Relaxed surfaces of Cs2HfTe3 (C2/c)

Miller indices refer to the conventional cell with roughly a = 13.9 Å, b = 10.2 Å, c = 7.7 Å, beta = 95.0°. A slab's termination, or an adsorbate's site, needn't be the most stable one. Unless it was free, the lattice is the bulk crystal's, which may come from another functional.

A (100) slab (8 Cs, 4 Hf and 12 Te atoms), relaxed in r2SCAN:
24
Lattice="7.6988 0 0 0 10.2279 0 0 0 27.5699" pbc="T T F"
Te 3.568 4.964 8.27
Te 7.417 5.264 8.27
Cs 1.42 1.843 8.462
Cs 5.269 8.385 8.462
Hf 5.586 4.281 10.185
Hf 1.736 5.947 10.185
Te 5.494 1.572 10.268
Te 1.644 8.655 10.268
Te 0.014 4.803 12.12
Te 3.864 5.425 12.12
Cs 2.28 1.69 12.596
Cs 6.129 8.538 12.596
Cs 5.631 3.424 14.974
Cs 1.782 6.804 14.974
Te 0.198 0.311 15.45
Te 4.047 9.917 15.45
Te 2.417 3.541 17.302
Te 6.267 6.686 17.302
Hf 2.325 0.833 17.385
Hf 6.175 9.395 17.385
Cs 6.491 3.271 19.108
Cs 2.642 6.957 19.108
Te 4.343 0.15 19.3
Te 0.494 10.077 19.3

A (11-1) slab (8 Cs, 4 Hf and 12 Te atoms), relaxed in r2SCAN with the first 10 atoms held:
24
Lattice="8.6309 0 0 2.3814 11.1725 0 0 0 26.7416" pbc="T T F"
Te 4.092 2.098 11.381
Hf 5.067 4.766 11.496
Cs 5.153 9.695 11.934
Te 7.128 6.363 12.629
Cs 9.284 3.117 12.877
Cs 1.728 8.056 13.865
Te 3.884 4.809 14.112
Cs 5.86 1.477 14.807
Hf 5.945 6.406 15.245
Te 6.92 9.075 15.36
Te 5.139 0.174 7.679
Cs 2.403 2.96 8.098
Cs 8.632 7.936 9.181
Te 7.131 3.978 9.506
Hf 6.21 1.387 9.787
Te 3.368 6.324 10.159
Te 10.162 10.946 11.275
Te 0.85 0.226 15.467
Te 7.644 4.849 16.582
Hf 4.802 9.786 16.954
Te 3.882 7.194 17.236
Cs 2.38 3.236 17.56
Cs 8.609 8.213 18.643
Te 5.874 10.998 19.063

A (31-1) slab (12 Cs, 6 Hf and 18 Te atoms), relaxed in r2SCAN with the first 14 atoms held:
36
Lattice="11.4234 0 0 0.4667 12.7931 0 0 0 27.0805" pbc="T T F"
Te 3.457 12.517 11.402
Te 10.232 4.172 11.934
Hf 8.24 2.39 12.905
Cs 5.189 6.002 13.136
Te 5.427 2.105 13.204
Te 8.825 8.146 13.192
Cs 1.129 10.125 13.322
Cs 6.183 11.012 13.758
Te 9.443 0.198 13.888
Cs 1.656 2.343 13.944
Te 1.417 6.24 13.877
Hf 10.028 5.954 14.176
Te 8.036 4.172 15.146
Te 3.854 8.621 15.679
Te 5.464 12.537 8.024
Te 1.209 10.329 8.646
Cs 0.441 1.453 9.186
Hf 3.787 10.796 9.334
Cs 7.269 5.497 9.549
Te 3.803 3.724 9.632
Cs 8.596 10.672 9.926
Cs 1.612 6.762 10.013
Te 7.827 1.722 10.096
Te 5.103 8.634 10.309
Hf 5.035 1.47 10.384
Hf 1.81 6.875 16.696
Te 2.208 12.504 16.772
Te 10.441 6.622 16.984
Cs 5.233 1.582 17.067
Cs 10.139 10.466 17.155
Te 3.042 4.62 17.449
Cs 10.999 2.847 17.531
Hf 3.525 10.341 17.746
Cs 6.403 6.891 17.895
Te 6.102 10.809 18.435
Te 1.848 8.6 19.057
